Relaxed point defects in Al2Ac (P4/nmm)

Each is one defect in a periodic cell, named by the atoms that it adds and removes. Nearby atoms may have rearranged, and its site needn't be the most stable one. Unless it was free, the lattice is the bulk crystal's, which may come from another functional.

One interstitial H atom (Ac4Al8H, net moment 1 μB), relaxed in r2SCAN with the lattice free:
13
Lattice="-4.4868 -4.4867 0 -8.9735 0 0 22.4338 0 -7.9398" pbc="T T T"
Al 11.219 -2.245 -7.931
Al 8.929 -2.245 -6.384
Al 13.51 -2.245 -6.384
Ac 2.246 -4.426 -5.309
Ac 11.219 -0.063 -5.309
H 2.246 -2.245 -3.984
Ac 0.064 -2.245 -2.659
Ac 4.428 -2.245 -2.659
Al -2.241 -4.441 -1.584
Al -2.241 -0.049 -1.584
Al -6.728 -2.245 -0.036
Al -4.484 -0.001 -0.014
Al 0.002 -0.001 -0.014
